Relaxed surfaces of Y2ZrPd3Al3 (Amm2)

Miller indices refer to the conventional cell with roughly a = 3.7 Å, b = 12.8 Å, c = 7.3 Å. A slab's termination, or an adsorbate's site, needn't be the most stable one. Unless it was free, the lattice is the bulk crystal's, which may come from another functional.

A (100) slab (9 Al, 9 Pd, 6 Y and 3 Zr atoms), relaxed in r2SCAN with the first 14 atoms held:
27
Lattice="7.2721 0 0 3.636 6.3035 0 0 0 24.6946" pbc="T T F"
Al 2.536 1.702 6.465
Pd 5.119 2.06 6.46
Pd 8.755 4.243 6.46
Al 6.172 4.602 6.465
Al 6.717 0 6.561
Pd 1.544 0 8.078
Y 7.304 2.558 8.336
Y 3.668 3.746 8.336
Zr 4.429 0 8.353
Al 6.937 0 10.158
Al 2.43 1.498 10.158
Pd 5.1 2.014 10.158
Pd 8.736 4.289 10.158
Al 6.066 4.806 10.158
Zr 4.488 0 12.045
Y 7.261 2.599 12.029
Y 3.625 3.704 12.029
Pd 1.538 0 12.083
Al 6.95 0 13.934
Al 2.406 1.568 13.942
Al 6.042 4.735 13.942
Pd 5.114 2.07 13.954
Pd 8.75 4.233 13.954
Zr 4.424 0 15.469
Pd 1.586 0 15.702
Y 7.277 2.534 15.763
Y 3.641 3.77 15.763

A (100) slab (9 Al, 9 Pd, 6 Y and 3 Zr atoms), relaxed in r2SCAN with the first 13 atoms held:
27
Lattice="7.2721 0 0 3.636 6.3035 0 0 0 24.6946" pbc="T T F"
Y 7.278 2.54 6.437
Y 3.642 3.764 6.437
Pd 1.592 0 6.478
Zr 4.429 0 6.729
Pd 5.117 2.069 8.242
Pd 8.753 4.234 8.242
Al 6.965 0 8.262
Al 2.402 1.547 8.264
Al 6.038 4.756 8.264
Pd 1.524 0 10.158
Zr 4.505 0 10.158
Y 7.261 2.606 10.158
Y 3.625 3.697 10.158
Pd 5.108 2.003 12.026
Pd 8.744 4.301 12.026
Al 6.981 0 12.064
Al 2.421 1.46 12.066
Al 6.057 4.843 12.066
Zr 4.449 0 13.85
Y 7.308 2.567 13.861
Y 3.672 3.736 13.861
Pd 1.551 0 14.158
Al 6.724 0 15.649
Al 2.548 1.709 15.746
Pd 5.131 2.064 15.749
Pd 8.767 4.24 15.749
Al 6.184 4.594 15.746

A (100) slab with O added as an adsorbate (9 Al, 1 O, 9 Pd, 6 Y and 3 Zr atoms), relaxed in r2SCAN with the first 14 atoms held:
28
Lattice="7.2721 0 0 3.636 6.3035 0 0 0 24.6946" pbc="T T F"
Al 2.536 1.702 6.465
Pd 5.119 2.06 6.46
Pd 8.755 4.243 6.46
Al 6.172 4.602 6.465
Al 6.717 0 6.561
Pd 1.544 0 8.078
Y 7.304 2.558 8.336
Y 3.668 3.746 8.336
Zr 4.429 0 8.353
Al 6.937 0 10.158
Al 2.43 1.498 10.158
Pd 5.1 2.014 10.158
Pd 8.736 4.289 10.158
Al 6.066 4.806 10.158
Y 7.298 2.603 12.022
Y 3.6 3.732 12.024
Pd 5.176 6.301 12.094
Zr 8.12 6.254 12.052
Pd 5.114 2.083 13.744
Al 2.373 1.583 13.939
Al 6.09 4.736 13.937
Pd 8.746 4.244 14.038
Al 10.566 6.254 13.953
Zr 4.461 0.202 15.592
Pd 5.222 6.283 15.679
Y 7.129 2.451 15.824
Y 3.743 3.622 15.823
O 5.065 1.936 16.525
